Relaxed point defects in Pt2SSe3 (P-3m1)

Each is one defect in a periodic cell, named by the atoms that it adds and removes. Nearby atoms may have rearranged, and its site needn't be the most stable one. Unless it was free, the lattice is the bulk crystal's, which may come from another functional.

One S vacancy (Pt24S11Se36, charge -2, atomic moments summing to 1.6 μB), relaxed in r2SCAN+rVV10:
71
Lattice="0 0 -10.5985 0 -12.7359 0 -11.0296 -6.3679 0" pbc="T T T"
Pt -7.37 -12.747 -10.587
Pt -9.204 -9.532 -10.585
Pt -3.66 -6.378 -10.594
Pt -0.001 -6.38 -10.562
Pt -1.827 -3.165 -10.587
S -3.684 -14.847 -9.465
S -7.349 -8.478 -9.466
Se -9.179 -18.032 -9.295
Se -7.348 -14.891 -9.297
Se -5.516 -11.697 -9.261
Se -1.855 -11.664 -9.296
Se -3.686 -8.522 -9.304
Se -5.516 -5.334 -9.265
Se -0.004 -2.088 -9.271
Se -9.213 -11.7 -9.242
Se -1.822 -5.334 -9.244
Se -9.217 -13.796 -6.702
Se -1.814 -7.428 -6.695
Se -11.028 -16.975 -6.611
Se -5.513 -13.778 -6.63
Se -1.839 -13.769 -6.622
Se -7.341 -10.617 -6.619
Se -9.188 -7.402 -6.617
Se -5.512 -7.41 -6.628
Se -3.687 -4.249 -6.619
S -11.028 -10.6 -6.429
S -3.673 -10.618 -6.39
S -7.355 -4.252 -6.39
Pt -9.198 -15.919 -5.287
Pt -7.359 -12.739 -5.304
Pt -3.676 -12.739 -5.266
Pt -0.001 -12.733 -5.273
Pt -9.187 -9.557 -5.297
Pt -5.516 -9.558 -5.276
Pt -1.833 -9.552 -5.285
Pt -7.356 -6.372 -5.264
Pt -3.671 -6.37 -5.3
Pt -0.002 -6.369 -5.33
Pt -5.516 -3.188 -5.277
Pt -1.844 -3.191 -5.3
S -7.355 -8.504 -4.158
S -0.002 -8.479 -4.181
S -3.678 -2.135 -4.162
Se -7.37 -14.853 -3.967
Se -9.211 -11.707 -3.965
Se -3.665 -8.485 -3.965
Se -1.823 -5.337 -3.959
Se -0.005 -2.135 -3.98
Se -5.53 -11.705 -3.922
Se -1.837 -11.696 -3.912
Se -9.197 -5.327 -3.91
Se -5.504 -5.335 -3.923
Se -1.841 -13.755 -1.36
Se -9.19 -7.387 -1.36
Se -5.49 -7.427 -1.355
Se -11.027 -16.894 -1.263
Se -9.246 -13.808 -1.262
Se -5.539 -13.795 -1.347
Se -7.398 -10.622 -1.308
Se -1.778 -7.442 -1.266
Se -3.631 -4.252 -1.311
S -3.823 -10.677 -1.242
S -7.21 -4.307 -1.236
S 0.001 -4.098 -1.161
Pt -9.182 -15.914 -0.002
Pt -3.694 -12.729 -0.027
Pt -0.001 -12.704 -0.021
Pt -5.535 -9.568 -0.022
Pt -1.846 -9.547 -0.001
Pt -7.336 -6.363 -0.03
Pt -5.496 -3.2 -0.019

One S vacancy (Pt24S11Se36, charge -1, atomic moments summing to 0.8 μB), loosely relaxed in r2SCAN+rVV10:
71
Lattice="0 0 -10.5985 0 -12.7359 0 -11.0296 -6.3679 0" pbc="T T T"
Pt -7.366 -12.742 -10.596
Pt -0.006 -6.394 -10.592
S -3.688 -14.857 -9.475
S -7.346 -8.489 -9.477
Se -9.195 -18.04 -9.292
Se -7.382 -14.879 -9.296
Se -9.222 -11.713 -9.261
Se -5.518 -11.699 -9.251
Se -1.837 -11.668 -9.293
Se -3.651 -8.509 -9.304
Se -5.513 -5.333 -9.259
Se -1.817 -5.34 -9.266
Se -0.003 -2.098 -9.282
Se -9.217 -13.793 -6.666
Se -1.813 -7.425 -6.659
Se -11.028 -16.965 -6.59
Se -5.515 -13.776 -6.632
Se -1.831 -13.763 -6.625
Se -7.345 -10.613 -6.611
Se -9.197 -7.398 -6.619
Se -5.512 -7.408 -6.631
Se -3.681 -4.248 -6.608
S -7.363 -16.982 -6.386
S -3.665 -10.612 -6.385
S 0 -4.243 -6.421
Pt -9.197 -15.917 -5.267
Pt -5.52 -15.918 -5.278
Pt -7.358 -12.737 -5.296
Pt -3.675 -12.737 -5.27
Pt -0.001 -12.726 -5.269
Pt -9.195 -9.551 -5.294
Pt -5.51 -9.549 -5.277
Pt -1.833 -9.549 -5.265
Pt -7.356 -6.369 -5.268
Pt -3.674 -6.371 -5.29
Pt 0 -6.369 -5.295
Pt -1.835 -3.18 -5.295
S -7.357 -8.501 -4.165
S -3.677 -2.132 -4.167
S 0 -8.482 -4.149
Se -7.359 -14.845 -3.96
Se -9.197 -11.691 -3.953
Se -3.675 -8.48 -3.955
Se -0.003 -2.128 -3.97
Se -5.52 -11.695 -3.924
Se -1.841 -11.698 -3.911
Se -9.194 -5.331 -3.909
Se -5.514 -5.328 -3.923
Se -1.835 -5.321 -3.949
Se -1.845 -13.762 -1.366
Se -9.184 -7.396 -1.363
Se -5.498 -7.424 -1.357
Se -11.028 -16.932 -1.32
Se -9.232 -13.809 -1.297
Se -5.532 -13.788 -1.349
Se -7.374 -10.619 -1.311
Se -1.796 -7.439 -1.309
Se -3.656 -4.248 -1.315
S -3.744 -10.644 -1.184
S -7.279 -4.279 -1.187
S 0 -4.133 -1.162
Pt -9.181 -15.948 -0.055
Pt -1.85 -9.574 -0.062
Pt -3.694 -12.735 -0.022
Pt -0.001 -12.718 -0.031
Pt -5.514 -9.567 -0.014
Pt -9.203 -9.542 0
Pt -7.336 -6.368 -0.024
Pt -3.667 -6.376 -0.007
Pt -5.518 -3.196 -0.013
Pt -1.828 -3.169 -0.004

One S vacancy (Pt24S11Se36, charge -3, atomic moments summing to 0.8 μB), loosely relaxed in r2SCAN+rVV10:
71
Lattice="0 0 -10.5985 0 -12.7359 0 -11.0296 -6.3679 0" pbc="T T T"
Pt -9.178 -15.922 -10.595
Pt -7.373 -12.747 -10.578
Pt -9.205 -9.525 -10.596
Pt -3.654 -6.378 -10.59
Pt 0 -6.434 -10.539
S -3.682 -14.856 -9.454
S -7.352 -8.484 -9.452
Se -9.187 -18.036 -9.284
Se -7.351 -14.893 -9.292
Se -9.233 -11.7 -9.263
Se -1.85 -11.668 -9.284
Se -3.683 -8.519 -9.297
Se -1.802 -5.331 -9.266
Se -0.007 -2.092 -9.277
Se -5.522 -11.697 -9.242
Se -5.505 -5.336 -9.248
Se -9.222 -13.79 -6.705
Se -1.806 -7.424 -6.699
Se -11.026 -16.948 -6.628
Se -5.517 -13.783 -6.638
Se -1.818 -13.776 -6.631
Se -7.339 -10.621 -6.631
Se -9.203 -7.41 -6.627
Se -5.51 -7.413 -6.634
Se -3.69 -4.252 -6.626
S -3.673 -10.619 -6.389
S -7.356 -4.254 -6.388
S 0 -4.229 -6.427
Pt -9.192 -15.916 -5.288
Pt -7.362 -12.739 -5.312
Pt -3.673 -12.74 -5.273
Pt 0 -12.724 -5.279
Pt -9.182 -9.558 -5.298
Pt -5.516 -9.559 -5.28
Pt -1.836 -9.551 -5.287
Pt -7.362 -6.374 -5.269
Pt -3.668 -6.37 -5.306
Pt -0.002 -6.369 -5.324
Pt -5.517 -3.19 -5.277
Pt -1.845 -3.19 -5.299
S -7.351 -8.504 -4.162
S -0.001 -8.483 -4.181
S -3.681 -2.132 -4.167
Se -7.368 -14.844 -3.962
Se -9.207 -11.706 -3.961
Se -3.67 -8.479 -3.963
Se -1.826 -5.334 -3.956
Se -0.002 -2.134 -3.974
Se -5.534 -11.711 -3.925
Se -1.834 -11.692 -3.918
Se -9.203 -5.321 -3.915
Se -5.505 -5.344 -3.924
Se -1.841 -13.746 -1.359
Se -9.193 -7.38 -1.356
Se -11.027 -16.894 -1.258
Se -9.246 -13.818 -1.254
Se -5.534 -13.794 -1.333
Se -7.387 -10.625 -1.304
Se -1.775 -7.454 -1.26
Se -5.495 -7.427 -1.344
Se -3.638 -4.255 -1.312
S -3.836 -10.685 -1.236
S -7.195 -4.318 -1.234
S -0.001 -4.001 -1.232
Pt -3.692 -12.733 -0.013
Pt -0.003 -12.701 -0.017
Pt -5.539 -9.569 -0.007
Pt -1.857 -9.559 -0.001
Pt -7.336 -6.367 -0.016
Pt -5.492 -3.205 -0.007
Pt -1.829 -3.155 -0.002

One Se vacancy (Pt24S12Se35, charge -2), loosely relaxed in r2SCAN+rVV10:
71
Lattice="0 0 -10.5985 0 -12.7359 0 -11.0296 -6.3679 0" pbc="T T T"
Pt -9.159 -15.939 -10.583
Pt -7.334 -12.742 -10.576
Pt -3.678 -12.72 -10.594
Pt -1.833 -9.538 -10.593
Pt -0.007 -6.381 -10.597
Pt -5.485 -3.269 -10.56
S -11.022 -14.866 -9.456
S -7.361 -8.478 -9.518
S -3.7 -2.138 -9.504
Se -7.291 -14.903 -9.285
Se -11.025 -8.487 -9.296
Se -3.714 -8.436 -9.298
Se -9.138 -5.367 -9.28
Se -1.897 -5.323 -9.276
Se -9.204 -11.699 -9.237
Se -5.509 -11.684 -9.229
Se -1.803 -11.693 -9.245
Se -9.197 -13.787 -6.661
Se -5.509 -13.776 -6.671
Se -5.528 -7.329 -6.655
Se -3.749 -4.282 -6.673
Se -1.799 -1.05 -6.651
Se -11.012 -16.993 -6.596
Se -7.345 -10.602 -6.627
Se -9.174 -7.41 -6.598
Se -1.852 -7.404 -6.624
S -3.674 -10.594 -6.427
S -7.345 -4.255 -6.406
S -0.001 -4.234 -6.405
Pt -9.189 -15.92 -5.278
Pt -7.35 -12.736 -5.32
Pt -3.67 -12.734 -5.326
Pt -9.181 -9.552 -5.271
Pt -1.837 -9.553 -5.284
Pt -5.514 -9.522 -5.318
Pt -11.017 -6.372 -5.257
Pt -3.692 -6.364 -5.277
Pt -0.001 -6.363 -5.29
Pt -5.515 -3.184 -5.295
Pt -1.849 -3.187 -5.314
Pt -7.345 -6.368 -5.244
S -3.682 -14.857 -4.2
S -7.336 -8.504 -4.15
S -0.007 -8.485 -4.15
Se -7.343 -14.846 -3.971
Se -9.18 -11.707 -3.957
Se -5.51 -11.693 -3.979
Se -3.677 -8.491 -3.966
Se -9.196 -18.044 -3.897
Se -1.846 -11.7 -3.948
Se -11.019 -8.506 -3.919
Se -5.512 -5.318 -3.909
Se -1.85 -5.31 -3.943
Se -9.293 -7.478 -1.479
Se -5.507 -13.562 -1.436
Se -5.516 -7.377 -1.361
Se -1.813 -7.421 -1.369
Se -11.016 -16.971 -1.311
Se -9.168 -13.791 -1.314
Se -1.852 -13.767 -1.346
Se -7.342 -10.63 -1.319
Se -3.7 -4.245 -1.317
S -3.67 -10.593 -1.115
S -7.279 -4.283 -1.059
S -0.009 -4.261 -1.133
Pt -3.692 -6.358 -0.07
Pt -9.202 -9.561 -0.035
Pt -5.521 -9.54 -0.015
Pt -11.013 -6.375 -0.029
Pt -7.302 -6.377 -0.011
Pt -1.844 -3.179 -0.015

One Se vacancy (Pt24S12Se35, charge -3, atomic moments summing to 0.8 μB), loosely relaxed in r2SCAN+rVV10:
71
Lattice="0 0 -10.5985 0 -12.7359 0 -11.0296 -6.3679 0" pbc="T T T"
Pt -9.166 -15.937 -10.578
Pt -11.028 -12.747 -10.594
Pt -7.333 -12.732 -10.579
Pt -3.68 -12.721 -10.593
Pt -1.831 -9.54 -10.59
Pt -7.318 -6.365 -10.578
Pt -5.495 -3.255 -10.55
S -11.022 -14.865 -9.456
S -3.701 -14.871 -9.5
S -7.365 -8.475 -9.51
Se -7.299 -14.891 -9.284
Se -11.024 -8.486 -9.294
Se -3.699 -8.443 -9.292
Se -9.159 -5.367 -9.272
Se -1.876 -5.33 -9.273
Se -9.199 -11.696 -9.226
Se -5.508 -11.682 -9.223
Se -1.806 -11.699 -9.233
Se -9.201 -13.786 -6.669
Se -5.511 -13.777 -6.673
Se -5.528 -7.327 -6.668
Se -3.759 -4.287 -6.688
Se -1.798 -1.058 -6.661
Se -11.018 -16.987 -6.6
Se -7.344 -10.6 -6.628
Se -9.178 -7.407 -6.606
Se -1.849 -7.399 -6.634
S -3.674 -10.601 -6.427
S -7.337 -4.265 -6.419
S 0.001 -4.231 -6.405
Pt -9.184 -15.927 -5.292
Pt -7.352 -12.738 -5.325
Pt -3.668 -12.741 -5.327
Pt -9.181 -9.548 -5.27
Pt -5.512 -9.521 -5.322
Pt -1.841 -9.544 -5.285
Pt -11.02 -6.37 -5.266
Pt -7.347 -6.37 -5.25
Pt -3.691 -6.363 -5.283
Pt -0.004 -6.365 -5.293
Pt -5.516 -3.185 -5.303
Pt -1.858 -3.196 -5.322
S -11.024 -14.862 -4.161
S -3.684 -2.128 -4.201
S -7.334 -8.501 -4.149
Se -7.343 -14.85 -3.976
Se -9.182 -11.709 -3.957
Se -5.511 -11.694 -3.98
Se -1.845 -11.699 -3.951
Se -3.684 -8.485 -3.963
Se -9.196 -5.322 -3.893
Se -5.511 -5.318 -3.916
Se -1.851 -5.318 -3.936
Se 0 -2.139 -3.925
Se -9.319 -7.481 -1.501
Se -1.855 -13.767 -1.351
Se -5.507 -13.541 -1.448
Se -1.741 -7.456 -1.415
Se -11.017 -16.969 -1.314
Se -9.163 -13.79 -1.319
Se -7.341 -10.62 -1.319
Se -5.516 -7.358 -1.317
Se -3.71 -4.257 -1.288
S -3.67 -10.591 -1.111
S -0.007 -4.257 -1.13
S -7.282 -4.282 -1.042
Pt -9.199 -9.552 -0.032
Pt -5.518 -9.538 -0.005
Pt -11.021 -6.375 -0.03
Pt -3.68 -6.359 -0.031
Pt -1.844 -3.178 -0.012

One Pt vacancy (Pt23S12Se36, charge -4), relaxed in r2SCAN+rVV10:
71
Lattice="0 0 -10.5985 0 -12.7359 0 -11.0296 -6.3679 0" pbc="T T T"
Pt -9.18 -15.926 -10.56
Pt -5.529 -15.919 -10.559
Pt -3.723 -6.371 -10.595
S -7.359 -8.63 -9.455
S -0.027 -8.488 -9.444
S -3.651 -2.116 -9.448
Se -7.357 -14.852 -9.258
Se -9.199 -11.699 -9.259
Se -5.509 -11.693 -9.257
Se -1.828 -11.693 -9.252
Se -10.995 -8.492 -9.314
Se -3.712 -8.497 -9.31
Se -9.192 -5.329 -9.207
Se -5.513 -5.32 -9.199
Se -1.853 -5.319 -9.247
Se -10.987 -17 -6.687
Se -9.186 -13.771 -6.654
Se -5.516 -13.772 -6.651
Se -9.183 -7.399 -6.667
Se -5.522 -7.401 -6.673
Se -3.715 -4.263 -6.686
Se -7.35 -10.599 -6.635
Se -1.856 -7.417 -6.638
Se -1.819 -1.049 -6.64
S -11.025 -10.597 -6.407
S -3.68 -10.598 -6.405
S -7.353 -4.257 -6.438
Pt -9.19 -15.926 -5.316
Pt -7.352 -12.736 -5.301
Pt -3.674 -12.738 -5.3
Pt -1.836 -9.552 -5.302
Pt -9.189 -9.548 -5.289
Pt -5.518 -9.548 -5.289
Pt -11.019 -6.369 -5.301
Pt -7.353 -6.368 -5.301
Pt -3.692 -6.37 -5.303
Pt -0.005 -6.368 -5.302
Pt -5.52 -3.19 -5.314
Pt -1.837 -3.182 -5.301
S -11.025 -14.875 -4.197
S -7.355 -8.482 -4.166
S -3.684 -2.142 -4.196
Se -7.358 -14.874 -3.969
Se -9.191 -11.702 -3.952
Se -1.823 -11.687 -3.965
Se -1.861 -5.318 -3.965
Se -5.52 -11.7 -3.948
Se -10.989 -8.473 -3.914
Se -3.719 -8.475 -3.918
Se -9.187 -5.337 -3.932
Se -5.524 -5.338 -3.935
Se -1.826 -13.781 -1.357
Se -9.193 -7.419 -1.403
Se -5.514 -7.413 -1.393
Se -10.993 -16.981 -1.292
Se -9.194 -13.779 -1.339
Se -5.508 -13.777 -1.344
Se -7.351 -10.618 -1.346
Se -1.851 -7.418 -1.349
Se -3.708 -4.245 -1.284
S -3.65 -10.617 -1.155
S -0.026 -4.256 -1.156
S -7.35 -16.845 -1.145
Pt -7.35 -12.733 -0.001
Pt -3.667 -12.735 -0.004
Pt -9.181 -9.555 -0.042
Pt -5.53 -9.551 -0.039
Pt -1.836 -9.555 -0.001
Pt -10.984 -6.37 -0.006
Pt -0.013 -6.371 0.001
Pt -1.835 -3.181 -0.003

One interstitial Pt atom (Pt25S12Se36, charge +2), relaxed in r2SCAN+rVV10:
73
Lattice="0 0 -10.5985 0 -12.7359 0 -11.0296 -6.3679 0" pbc="T T T"
Pt -3.68 -12.733 -10.55
Pt -5.51 -15.913 -10.527
Pt -7.342 -12.758 -10.509
Pt -9.204 -9.586 -10.456
Pt -5.542 -9.549 -10.531
Pt -1.882 -9.527 -10.505
Pt -7.359 -6.377 -10.477
Pt -3.705 -6.364 -10.542
Pt -0.022 -6.392 -10.507
Pt -1.844 -3.191 -10.533
Pt -0.001 -0.035 -10.461
Pt -9.193 -15.919 -10.397
S -3.676 -14.853 -9.431
S -7.36 -8.518 -9.379
S -0.045 -8.485 -9.347
Se -7.31 -14.854 -9.17
Se -9.197 -11.753 -9.171
Se -5.51 -11.694 -9.197
Se -1.874 -11.689 -9.173
Se -3.725 -8.476 -9.215
Se -5.506 -5.314 -9.188
Se -1.869 -5.331 -9.2
Se -0.032 -2.163 -9.171
Se -9.189 -5.357 -9.105
Se -9.204 -13.636 -6.883
Se -5.529 -13.768 -6.781
Se -1.874 -13.752 -6.775
Se -7.352 -10.566 -6.763
Se -5.503 -7.394 -6.792
Se -1.853 -7.388 -6.783
Se -3.711 -4.231 -6.755
Se -11.02 -17.026 -6.717
Se -9.197 -7.4 -6.739
S -0.026 -4.186 -6.572
S -7.382 -16.987 -6.514
S -3.681 -10.609 -6.543
Pt -9.194 -15.808 -5.552
Pt -7.369 -12.697 -5.482
Pt -0.012 -6.291 -5.475
Pt -5.543 -15.91 -5.435
Pt -3.702 -12.723 -5.423
Pt -1.853 -9.552 -5.45
Pt -9.203 -9.54 -5.44
Pt -5.511 -9.542 -5.447
Pt -7.342 -6.369 -5.41
Pt -3.688 -6.353 -5.44
Pt -1.876 -3.172 -5.446
Pt -0.03 -0.058 -5.386
S -0.001 -8.473 -4.403
S -3.707 -14.855 -4.31
S -7.343 -8.518 -4.312
Se -7.395 -14.818 -4.161
Se -9.197 -11.678 -4.097
Se -5.549 -11.685 -4.078
Se -1.855 -11.691 -4.064
Se -3.68 -8.48 -4.117
Se -5.517 -5.309 -4.064
Se -1.856 -5.317 -4.084
Se -0.048 -2.189 -4.089
Se -9.201 -5.925 -3.783
Pt -10.038 -16.562 -3.197
Se -5.527 -13.78 -1.301
Se -1.82 -13.769 -1.283
Se -5.544 -7.402 -1.291
Se -1.85 -7.413 -1.289
Se -3.682 -4.242 -1.273
Se -9.192 -13.819 -1.228
Se -7.384 -10.633 -1.23
Se -9.207 -7.466 -1.173
Se -10.996 -16.984 -1.09
S -3.689 -10.592 -1.057
S -7.388 -16.977 -0.984
S -11.025 -10.636 -1.022

Pt in place of one Se atom (Pt25S12Se35, charge -2), loosely relaxed in r2SCAN+rVV10:
72
Lattice="0 0 -10.5985 0 -12.7359 0 -11.0296 -6.3679 0" pbc="T T T"
Pt -9.164 -15.94 -10.556
Pt -11.023 -12.742 -10.591
Pt -7.339 -12.745 -10.559
Pt -3.652 -12.735 -10.565
Pt -5.505 -9.555 -10.555
Pt -1.823 -9.54 -10.583
Pt -1.827 -3.195 -10.58
Pt -7.31 -6.371 -10.482
Pt -3.678 -6.366 -10.485
Pt -5.485 -3.251 -10.489
S -11.017 -14.864 -9.464
S -7.359 -8.516 -9.44
S -3.666 -2.127 -9.45
Se -11.008 -8.495 -9.294
Se -7.322 -14.876 -9.241
Se -9.2 -11.686 -9.226
Se -5.503 -11.703 -9.223
Se -1.785 -11.686 -9.231
Se -3.671 -8.515 -9.217
Se -9.177 -5.355 -9.218
Se -1.823 -5.334 -9.21
Pt -5.473 -5.293 -8.763
Se -5.56 -7.107 -6.956
Se -3.832 -4.271 -6.86
Se -9.226 -13.775 -6.692
Se -5.519 -13.755 -6.697
Se -9.22 -7.413 -6.668
Se -1.834 -7.41 -6.692
Se -1.811 -1.046 -6.678
S -7.354 -16.962 -6.552
Se -7.342 -10.608 -6.626
Se -0.025 -10.62 -6.623
S -11.02 -10.599 -6.436
S -3.701 -10.625 -6.417
Pt -5.541 -15.919 -5.406
Pt -7.36 -6.342 -5.399
Pt -3.717 -6.344 -5.436
Pt -1.839 -3.186 -5.366
Pt -9.209 -15.916 -5.337
Pt -3.681 -12.757 -5.33
Pt -7.365 -12.744 -5.346
Pt -0.006 -12.738 -5.29
Pt -5.52 -9.559 -5.34
Pt -9.174 -9.536 -5.302
Pt -1.868 -9.542 -5.314
Pt -0.015 -6.361 -5.321
S -7.298 -8.453 -4.272
S -3.693 -2.179 -4.26
S -0.021 -8.483 -4.179
Se -3.737 -8.437 -4.077
Se -5.525 -5.314 -4.062
Se -7.347 -14.873 -4.032
Se -9.189 -11.698 -3.973
Se -1.86 -11.692 -3.96
Se -9.186 -5.314 -3.973
Se -1.897 -5.316 -4.027
Se -5.522 -11.911 -3.89
Se -11.009 -8.49 -3.934
Se -5.497 -13.68 -1.354
Se -9.193 -7.435 -1.425
Se -11.005 -16.973 -1.305
Se -9.166 -13.792 -1.32
Se -1.836 -13.78 -1.337
Se -7.32 -10.621 -1.303
Se -1.865 -7.401 -1.339
Se -5.498 -7.364 -1.228
Se -3.711 -4.289 -1.217
S -11.025 -10.624 -1.119
S -3.668 -10.599 -1.093
S -7.273 -4.293 -0.992
Pt -9.18 -9.555 -0.018
Pt -11.007 -6.377 -0.015
